Relaxed surfaces of PrOs2 (P63/mmc)

Miller indices refer to the conventional cell with roughly a = 5.3 Å, c = 9.2 Å. A slab's termination, or an adsorbate's site, needn't be the most stable one. Unless it was free, the lattice is the bulk crystal's, which may come from another functional.

A (0001) slab with N added as an adsorbate (1 N, 16 Os and 8 Pr atoms), relaxed in r2SCAN+rVV10 with the first 15 atoms held:
25
Lattice="5.3292 0 0 0 9.2305 0 0 0 24.7213" pbc="T T F"
Pr 2.665 7.579 7.026
Os 0 0.026 7.075
Pr 0 3.253 7.154
Os 0 7.513 8.746
Os 1.434 0.847 8.795
Os 3.896 0.847 8.795
Os 1.387 5.424 8.822
Os 3.942 5.424 8.822
Os 2.665 3.094 8.858
Pr 0 3.077 10.52
Pr 2.665 7.692 10.52
Os 0 0 11.111
Os 2.665 4.615 11.111
Pr 2.665 1.538 11.702
Pr 0 6.154 11.702
Os 1.356 8.42 13.339
Os 3.973 8.42 13.339
Os 0 1.577 13.409
Os 1.227 3.798 13.433
Os 4.102 3.798 13.433
Os 2.665 6.288 13.433
N 0 9.176 14.663
Pr 2.665 1.373 15.087
Os 2.665 4.629 15.167
Pr 0 6.459 15.206

A (0001) slab with N added as an adsorbate (1 N, 16 Os and 8 Pr atoms), relaxed in r2SCAN+rVV10 with the first 15 atoms held:
25
Lattice="5.3292 0 0 0 9.2305 0 0 0 24.7213" pbc="T T F"
Pr 2.665 7.579 7.026
Os 0 0.026 7.075
Pr 0 3.253 7.154
Os 0 7.513 8.746
Os 1.434 0.847 8.795
Os 3.896 0.847 8.795
Os 1.387 5.424 8.822
Os 3.942 5.424 8.822
Os 2.665 3.094 8.858
Pr 0 3.077 10.52
Pr 2.665 7.692 10.52
Os 0 0 11.111
Os 2.665 4.615 11.111
Pr 2.665 1.538 11.702
Pr 0 6.154 11.702
Os 0 1.573 13.38
Os 1.269 3.832 13.381
Os 4.061 3.832 13.381
Os 2.665 6.349 13.372
Os 1.257 8.424 13.413
Os 4.072 8.424 13.413
Pr 2.665 1.392 15.092
Os 2.665 4.613 15.273
Pr 0 6.224 15.377
N 2.665 5.674 16.647

A (0001) slab (16 Os and 8 Pr atoms), relaxed in r2SCAN+rVV10 with the first 15 atoms held:
24
Lattice="5.3292 0 0 0 9.2305 0 0 0 24.7213" pbc="T T F"
Pr 2.665 7.579 7.026
Os 0 0.026 7.075
Pr 0 3.253 7.154
Os 0 7.513 8.746
Os 1.434 0.847 8.795
Os 3.896 0.847 8.795
Os 1.387 5.424 8.822
Os 3.942 5.424 8.822
Os 2.665 3.094 8.858
Pr 0 3.077 10.52
Pr 2.665 7.692 10.52
Os 0 0 11.111
Os 2.665 4.615 11.111
Pr 2.665 1.538 11.702
Pr 0 6.154 11.702
Os 0 1.535 13.372
Os 1.232 3.778 13.425
Os 4.097 3.778 13.425
Os 1.279 8.437 13.396
Os 4.051 8.437 13.396
Os 2.665 6.345 13.473
Pr 2.665 1.378 15.07
Os 2.665 4.602 15.147
Pr 0 6.287 15.189

A (0001) slab (16 Os and 8 Pr atoms), relaxed in HSE06+D4 with the first 15 atoms held:
24
Lattice="5.3292 0 0 0 9.2305 0 0 0 24.7213" pbc="T T F"
Pr 2.665 7.579 7.026
Os 0 0.026 7.075
Pr 0 3.253 7.154
Os 0 7.513 8.746
Os 1.434 0.847 8.795
Os 3.896 0.847 8.795
Os 1.387 5.424 8.822
Os 3.942 5.424 8.822
Os 2.665 3.094 8.858
Pr 0 3.077 10.52
Pr 2.665 7.692 10.52
Os 0 0 11.111
Os 2.665 4.615 11.111
Pr 2.665 1.538 11.702
Pr 0 6.154 11.702
Os 0 1.54 13.378
Os 1.225 3.784 13.402
Os 4.104 3.784 13.402
Os 1.256 8.431 13.372
Os 4.073 8.431 13.372
Os 2.665 6.376 13.457
Pr 2.665 1.354 15.023
Os 2.665 4.605 15.078
Pr 0 6.288 15.149

A (0001) slab with N added as an adsorbate (1 N, 16 Os and 8 Pr atoms), relaxed in HSE06+D4 with the first 15 atoms held:
25
Lattice="5.3292 0 0 0 9.2305 0 0 0 24.7213" pbc="T T F"
Pr 2.665 7.579 7.026
Os 0 0.026 7.075
Pr 0 3.253 7.154
Os 0 7.513 8.746
Os 1.434 0.847 8.795
Os 3.896 0.847 8.795
Os 1.387 5.424 8.822
Os 3.942 5.424 8.822
Os 2.665 3.094 8.858
Pr 0 3.077 10.52
Pr 2.665 7.692 10.52
Os 0 0 11.111
Os 2.665 4.615 11.111
Pr 2.665 1.538 11.702
Pr 0 6.154 11.702
Os 1.336 8.399 13.321
Os 3.993 8.399 13.321
Os 0 1.561 13.41
Os 1.215 3.793 13.414
Os 4.114 3.793 13.414
Os 2.665 6.302 13.4
N 0 9.156 14.642
Pr 2.665 1.322 15.025
Os 2.665 4.63 15.087
Pr 0 6.483 15.167
